Relaxed structures from a DFT study of gaseous ZrCp(NH2); name: amido(cyclopentadienyl)zirconium

They can include metastable forms and fragments. An ion may have rearranged or come apart. Learned potentials proposed many of the starting structures.

The neutral form of ZrCp(NH2) (5 C, 7 H, 1 N and 1 Zr atoms, triplet), relaxed in ωB97X-D3(BJ):
14
pbc="F F F"
Zr 0.895 -0.406 0.416
C -1.326 -0.481 -0.594
C -0.551 0.464 -1.33
C -0.318 1.589 -0.484
C -0.955 1.34 0.755
C -1.567 0.067 0.699
H -1.713 -1.429 -0.969
H -0.245 0.373 -2.373
H 0.221 2.496 -0.757
H -0.95 2.006 1.619
H -2.143 -0.402 1.497
N 2.561 -1.634 0.484
H 2.631 -2.509 0.991
H 3.459 -1.475 0.045

The cation of ZrCp(NH2) (5 C, 7 H, 1 N and 1 Zr atoms, charge +1, doublet), relaxed in ωB97X-D3(BJ):
14
pbc="F F F"
Zr 0.894 -0.304 0.517
C -1.205 -0.537 -0.555
C -0.452 0.431 -1.286
C -0.322 1.595 -0.46
C -1.008 1.352 0.756
C -1.533 0.037 0.716
H -1.524 -1.514 -0.922
H -0.095 0.327 -2.312
H 0.175 2.527 -0.74
H -1.096 2.051 1.59
H -2.13 -0.438 1.498
N 2.448 -1.587 0.411
H 2.496 -2.523 0.808
H 3.353 -1.417 -0.022

The anion of ZrCp(NH2) (5 C, 7 H, 1 N and 1 Zr atoms, charge -1, doublet), relaxed in ωB97X-D3(BJ):
14
pbc="F F F"
Zr 0.883 -0.552 0.32
C -1.429 -0.412 -0.693
C -0.586 0.535 -1.349
C -0.294 1.573 -0.415
C -0.951 1.26 0.801
C -1.645 0.044 0.632
H -1.847 -1.317 -1.135
H -0.274 0.503 -2.393
H 0.317 2.455 -0.603
H -0.891 1.835 1.726
H -2.211 -0.478 1.404
N 2.659 -1.612 0.439
H 2.868 -1.862 1.408
H 3.401 -1.973 -0.141
